Relaxed structures: Ca2MgRh3

The outermost plane of Ca on both faces of a (10-10) film of Ca2MgRh3 was replaced by Sr, Ba or La. The film has 24 atoms in its cell. They relaxed, at the in-plane lattice that an earlier step gave it.

A (10-10) film of Ca2MgRh3, about 10 Å thick (on the ordered crystal's own axes), relaxed in PBEsol:
24
Lattice="5.4678 0 0 0 8.4119 0 0 0 21.0014" pbc="T T F"
Ca 0 0.383 6.481
Ca 0 3.823 6.481
Rh 2.734 2.103 6.583
Rh 1.278 6.309 7.62
Rh 4.189 6.309 7.62
Mg 2.734 4.228 8.033
Mg 2.734 8.39 8.033
Rh 1.351 2.103 8.862
Rh 4.117 2.103 8.862
Ca 0 4.77 9.783
Ca 0 7.848 9.783
Rh 2.734 6.309 9.915
Rh 0 2.103 11.087
Ca 2.734 0.564 11.218
Ca 2.734 3.642 11.218
Rh 1.383 6.309 12.139
Rh 4.085 6.309 12.139
Mg 0 0.022 12.968
Mg 0 4.184 12.968
Rh 1.455 2.103 13.382
Rh 4.012 2.103 13.382
Rh 0 6.309 14.418
Ca 2.734 4.588 14.521
Ca 2.734 8.029 14.521

A (10-10) film of Ca2MgRh3, about 10 Å thick (on the ordered crystal's own axes), relaxed in r2SCAN:
24
Lattice="5.4678 0 0 0 8.4119 0 0 0 21.0014" pbc="T T F"
Ca 0 0.366 6.404
Ca 0 3.84 6.404
Rh 2.734 2.103 6.537
Rh 1.284 6.309 7.572
Rh 4.183 6.309 7.572
Mg 2.734 4.224 8.005
Mg 2.734 8.394 8.005
Rh 1.351 2.103 8.844
Rh 4.117 2.103 8.844
Ca 0 4.764 9.764
Ca 0 7.854 9.764
Rh 2.734 6.309 9.907
Rh 0 2.103 11.094
Ca 2.734 0.558 11.237
Ca 2.734 3.648 11.237
Rh 1.383 6.309 12.157
Rh 4.085 6.309 12.157
Mg 0 0.018 12.996
Mg 0 4.188 12.996
Rh 1.45 2.103 13.429
Rh 4.018 2.103 13.429
Rh 0 6.309 14.465
Ca 2.734 4.572 14.597
Ca 2.734 8.046 14.597

A (10-10) film of Ca2MgRh3, about 10 Å thick (on the ordered crystal's own axes), with Sr for the outermost Ca, relaxed in PBEsol:
24
Lattice="5.4678 0 0 0 8.4119 0 0 0 21.0399" pbc="T T F"
Sr 0 0.284 6.238
Sr 0 3.922 6.238
Rh 2.734 2.103 6.632
Rh 1.286 6.309 7.644
Rh 4.181 6.309 7.644
Mg 2.734 4.22 8.079
Mg 2.734 8.398 8.079
Rh 1.296 2.103 8.849
Rh 4.171 2.103 8.849
Ca 0 4.768 9.793
Ca 0 7.85 9.793
Rh 2.734 6.309 9.907
Rh 0 2.103 11.133
Ca 2.734 0.562 11.247
Ca 2.734 3.644 11.247
Rh 1.438 6.309 12.191
Rh 4.03 6.309 12.191
Mg 0 0.014 12.961
Mg 0 4.192 12.961
Rh 1.447 2.103 13.396
Rh 4.02 2.103 13.396
Rh 0 6.309 14.408
Sr 2.734 4.49 14.802
Sr 2.734 8.128 14.802

A (10-10) film of Ca2MgRh3, about 10 Å thick (on the ordered crystal's own axes), with Sr for the outermost Ca, relaxed in r2SCAN:
24
Lattice="5.4678 0 0 0 8.4119 0 0 0 21.0399" pbc="T T F"
Sr 0 0.266 6.144
Sr 0 3.94 6.144
Rh 2.734 2.103 6.585
Rh 1.289 6.309 7.602
Rh 4.179 6.309 7.602
Mg 2.734 4.216 8.047
Mg 2.734 8.402 8.047
Rh 1.295 2.103 8.828
Rh 4.173 2.103 8.828
Ca 0 4.76 9.777
Ca 0 7.858 9.777
Rh 2.734 6.309 9.892
Rh 0 2.103 11.148
Ca 2.734 0.554 11.263
Ca 2.734 3.652 11.263
Rh 1.439 6.309 12.212
Rh 4.029 6.309 12.212
Mg 0 0.01 12.992
Mg 0 4.196 12.992
Rh 1.445 2.103 13.438
Rh 4.023 2.103 13.438
Rh 0 6.309 14.455
Sr 2.734 4.472 14.896
Sr 2.734 8.146 14.896

A (10-10) film of Ca2MgRh3, about 10 Å thick (on the ordered crystal's own axes), with Ba for the outermost Ca, relaxed in PBEsol:
24
Lattice="5.4678 0 0 0 8.4119 0 0 0 21.0399" pbc="T T F"
Ba 0 0.239 6.091
Ba 0 3.967 6.091
Rh 2.734 2.103 6.653
Rh 1.303 6.309 7.568
Rh 4.165 6.309 7.568
Mg 2.734 4.215 8.11
Mg 2.734 8.403 8.11
Rh 1.297 2.103 8.89
Rh 4.171 2.103 8.89
Ca 0 4.771 9.772
Ca 0 7.847 9.772
Rh 2.734 6.309 9.868
Rh 0 2.103 11.172
Ca 2.734 0.565 11.268
Ca 2.734 3.641 11.268
Rh 1.437 6.309 12.15
Rh 4.03 6.309 12.15
Mg 0 0.009 12.93
Mg 0 4.197 12.93
Rh 1.431 2.103 13.471
Rh 4.037 2.103 13.471
Rh 0 6.309 14.386
Ba 2.734 4.445 14.949
Ba 2.734 8.173 14.949

A (10-10) film of Ca2MgRh3, about 10 Å thick (on the ordered crystal's own axes), with Ba for the outermost Ca, relaxed in r2SCAN:
24
Lattice="5.4678 0 0 0 8.4119 0 0 0 21.0399" pbc="T T F"
Ba 0 0.225 5.979
Ba 0 3.981 5.979
Rh 2.734 2.103 6.617
Rh 1.303 6.309 7.524
Rh 4.165 6.309 7.524
Mg 2.734 4.211 8.079
Mg 2.734 8.407 8.079
Rh 1.293 2.103 8.878
Rh 4.175 2.103 8.878
Ca 0 4.762 9.755
Rh 2.734 6.309 9.845
Ca 0 7.856 9.755
Rh 0 2.103 11.195
Ca 2.734 0.556 11.285
Ca 2.734 3.65 11.285
Rh 1.441 6.309 12.162
Rh 4.027 6.309 12.162
Mg 0 0.005 12.961
Mg 0 4.201 12.961
Rh 1.431 2.103 13.516
Rh 4.037 2.103 13.516
Rh 0 6.309 14.423
Ba 2.734 4.431 15.061
Ba 2.734 8.187 15.061

A (10-10) film of Ca2MgRh3, about 10 Å thick (on the ordered crystal's own axes), with La for the outermost Ca, relaxed in PBEsol:
24
Lattice="5.4678 0 0 0 8.4119 0 0 0 21.0399" pbc="T T F"
La 0 0.263 6.465
La 0 3.943 6.465
Rh 2.734 2.103 6.557
Rh 1.331 6.309 7.495
Rh 4.137 6.309 7.495
Mg 2.734 4.211 8.136
Mg 2.734 8.407 8.136
Rh 1.307 2.103 8.837
Rh 4.161 2.103 8.837
Ca 0 4.8 9.814
Ca 0 7.818 9.814
Rh 2.734 6.309 9.881
Ca 2.734 0.594 11.226
Rh 0 2.103 11.159
Ca 2.734 3.612 11.226
Rh 1.427 6.309 12.203
Rh 4.041 6.309 12.203
Mg 0 0.005 12.903
Mg 0 4.201 12.903
Rh 1.403 2.103 13.545
Rh 4.065 2.103 13.545
Rh 0 6.309 14.482
La 2.734 4.469 14.575
La 2.734 8.149 14.575

A (10-10) film of Ca2MgRh3, about 10 Å thick (on the ordered crystal's own axes), with La for the outermost Ca, relaxed in r2SCAN:
24
Lattice="5.4678 0 0 0 8.4119 0 0 0 21.0399" pbc="T T F"
La 0 0.227 6.363
La 0 3.979 6.363
Rh 2.734 2.103 6.527
Rh 1.345 6.309 7.417
Rh 4.122 6.309 7.417
Mg 2.734 0.004 8.114
Mg 2.734 4.202 8.114
Rh 1.316 2.103 8.847
Rh 4.152 2.103 8.847
Ca 0 4.788 9.782
Rh 2.734 6.309 9.848
Ca 0 7.83 9.782
Rh 0 2.103 11.192
Ca 2.734 0.582 11.257
Ca 2.734 3.624 11.257
Rh 1.418 6.309 12.192
Rh 4.05 6.309 12.192
Mg 0 4.21 12.926
Mg 0 8.408 12.926
Rh 1.389 2.103 13.623
Rh 4.079 2.103 13.623
Rh 0 6.309 14.513
La 2.734 4.433 14.677
La 2.734 8.185 14.677
